Relaxed structures: Cmc21 Cs2S3(110) on R-3m Bi2Te3(0001)

2 cells of Cs2S3(110) on 6 of Bi2Te3(0001), with [001] along [10-10]; the film is strained by −1.4% and −4.7% in the plane and +2.0% along its normal. The learned potential PET-MAD placed the film on the substrate, for up to three pairs of terminations. DFT then relaxed up to 6 Å on each side of the interface, with the rest of the substrate held and the rest of the film rigid, and the same atoms of each slab alone.

The interface (36 Bi, 24 Cs, 36 S and 54 Te atoms), relaxed in r2SCAN+rVV10:
150
Lattice="0 7.6092 0 -13.1796 0 0 0 0 64" pbc="T T F"
Te -13.172 0.005 7.135
Te -8.779 0.005 7.135
Te -4.386 0.005 7.135
Te -10.976 3.81 7.135
Te -6.583 3.81 7.135
Te -2.189 3.81 7.135
Bi -10.976 1.273 8.842
Bi -6.583 1.273 8.842
Bi -2.19 1.273 8.842
Bi -13.173 5.078 8.842
Bi -8.78 5.078 8.842
Bi -4.386 5.078 8.842
Te -13.176 2.54 10.906
Te -8.783 2.54 10.906
Te -4.39 2.54 10.906
Te -10.979 6.345 10.906
Te -6.586 6.345 10.906
Te -2.193 6.345 10.906
Bi -8.786 0 12.942
Bi -4.393 0 12.942
Bi 0 0 12.942
Bi -10.983 3.805 12.942
Bi -6.59 3.805 12.942
Bi -2.197 3.805 12.942
Te -10.983 1.268 14.661
Te -6.59 1.268 14.661
Te -2.197 1.268 14.661
Te -8.786 5.073 14.661
Te -4.393 5.073 14.661
Te 0 5.073 14.661
Te -8.786 2.536 17.674
Te -4.393 2.536 17.674
Te 0 2.536 17.674
Te -10.983 6.341 17.674
Te -6.59 6.341 17.674
Te -2.197 6.341 17.674
Bi -8.786 0 19.393
Bi -4.393 0 19.393
Bi 0 0 19.393
Bi -10.983 3.805 19.393
Bi -6.59 3.805 19.393
Bi -2.197 3.805 19.393
Te -10.983 1.268 21.431
Te -6.59 1.268 21.431
Te -2.197 1.268 21.431
Te -8.786 5.073 21.431
Te -4.393 5.073 21.431
Te 0 5.073 21.431
Bi -8.786 2.536 23.47
Bi -4.393 2.536 23.47
Bi 0 2.536 23.47
Bi -10.983 6.341 23.47
Bi -6.59 6.341 23.47
Bi -2.197 6.341 23.47
Te -8.786 0 25.189
Te -4.393 0 25.189
Te 0 0 25.189
Te -10.983 3.805 25.189
Te -6.59 3.805 25.189
Te -2.197 3.805 25.189
Te -10.983 1.268 28.201
Te -6.59 1.268 28.201
Te -2.197 1.268 28.201
Te -8.786 5.073 28.201
Te -4.393 5.073 28.201
Te 0 5.073 28.201
Bi -8.786 2.536 29.92
Bi -4.393 2.536 29.92
Bi 0 2.536 29.92
Bi -10.983 6.341 29.92
Bi -6.59 6.341 29.92
Bi -2.197 6.341 29.92
Te -4.4 0.012 31.987
Te -10.983 3.816 31.976
Te -6.577 3.804 31.982
Te -2.207 3.801 31.98
Te -8.768 7.606 31.951
Te -0.012 7.598 31.963
Bi -10.97 1.297 33.993
Bi -6.612 1.272 34.041
Bi -2.184 1.265 34.024
Bi -8.785 5.035 33.995
Bi -0.002 5.047 33.99
Bi -4.396 5.109 34.011
Te -13.155 2.518 35.722
Te -4.391 2.569 35.699
Te -10.982 6.309 35.673
Te -2.181 6.338 35.748
Te -8.809 2.534 35.765
Te -6.6 6.337 35.75
Cs -4.244 0.502 38.88
Cs -10.909 0.817 38.862
S -7.468 1.838 38.91
S -1.074 1.981 38.913
S -8.703 2.872 40.211
S -2.322 2.845 40.327
Cs -1.046 6.196 40.403
Cs -7.641 6.242 40.475
S -10.932 5.546 41.095
S -4.333 5.498 41.197
S -9.242 1.612 41.776
S -2.651 1.487 41.864
Cs -5.916 2.535 42.036
Cs -12.573 2.581 42.033
S -11.633 6.725 42.665
S -5.059 6.694 42.74
S -13.016 5.583 43.737
S -6.458 5.545 43.782
Cs -9.7 4.292 44.173
Cs -3.111 4.292 44.173
Cs -8.508 0.493 45.028
Cs -1.918 0.493 45.028
S -11.789 1.744 45.356
S -5.199 1.744 45.356
S -13.142 2.872 46.471
S -6.552 2.872 46.471
Cs -12.119 6.366 47.126
Cs -5.529 6.366 47.126
S -8.793 5.506 47.517
S -2.203 5.506 47.517
S -7.148 1.712 48.091
S -0.558 1.712 48.091
Cs -10.417 2.562 48.478
Cs -3.827 2.562 48.478
S -9.394 6.673 49.131
S -2.804 6.673 49.131
S -10.757 5.558 50.248
S -4.167 5.558 50.248
Cs -7.448 4.292 50.584
Cs -0.858 4.292 50.584
Cs -12.845 0.493 51.44
Cs -6.255 0.493 51.44
S -9.536 1.744 51.768
S -2.946 1.744 51.768
S -10.889 2.902 52.864
S -4.299 2.902 52.864
Cs -9.963 6.342 53.586
Cs -3.373 6.342 53.586
S -6.669 5.402 53.84
S -0.079 5.402 53.84
S -11.511 1.747 54.485
S -4.921 1.747 54.485
Cs -8.215 2.42 54.962
Cs -1.625 2.42 54.962
S -7.186 6.596 55.466
S -0.597 6.596 55.466
Cs -11.664 4.462 56.849
Cs -5.075 4.462 56.849
S -8.364 5.499 56.771
S -1.774 5.499 56.771

The strained slab of Cmc21 Cs2S3(110) alone (24 Cs and 36 S atoms), relaxed in r2SCAN+rVV10:
60
Lattice="0 7.6092 0 -13.1796 0 0 0 0 32" pbc="T T F"
Cs -10.841 0.654 6.997
Cs -4.252 0.656 6.996
S -7.554 1.743 7.039
S -0.964 1.744 7.037
S -8.748 2.82 8.353
S -2.157 2.82 8.353
Cs -7.679 6.246 8.81
Cs -1.089 6.245 8.808
S -10.962 5.551 9.322
S -4.372 5.551 9.321
S -9.237 1.604 9.975
S -2.646 1.603 9.974
Cs -12.532 2.559 10.203
Cs -5.942 2.559 10.202
S -11.63 6.719 10.918
S -5.039 6.719 10.918
S -12.992 5.558 11.997
S -6.402 5.558 11.998
Cs -9.697 4.31 12.369
Cs -3.107 4.31 12.369
Cs -8.505 0.511 13.224
Cs -1.915 0.511 13.224
S -11.785 1.762 13.552
S -5.195 1.762 13.552
S -13.139 2.89 14.667
S -6.549 2.89 14.667
Cs -12.116 6.384 15.322
Cs -5.526 6.384 15.322
S -8.789 5.524 15.713
S -2.2 5.524 15.713
S -7.144 1.73 16.287
S -0.554 1.73 16.287
Cs -10.413 2.581 16.674
Cs -3.824 2.581 16.674
S -9.391 6.691 17.327
S -2.801 6.691 17.327
S -10.754 5.577 18.444
S -4.164 5.577 18.444
Cs -7.444 4.31 18.78
Cs -0.854 4.31 18.78
Cs -12.841 0.511 19.636
Cs -6.252 0.511 19.636
S -9.532 1.762 19.963
S -2.942 1.762 19.963
S -10.886 2.921 21.06
S -4.296 2.921 21.06
Cs -9.96 6.361 21.782
Cs -3.37 6.361 21.782
S -6.666 5.42 22.035
S -0.076 5.42 22.035
S -11.507 1.765 22.681
S -4.918 1.765 22.681
Cs -8.211 2.439 23.158
Cs -1.621 2.439 23.158
S -7.183 6.614 23.662
S -0.593 6.614 23.662
Cs -11.661 4.48 25.045
Cs -5.071 4.48 25.045
S -8.36 5.518 24.967
S -1.771 5.518 24.967
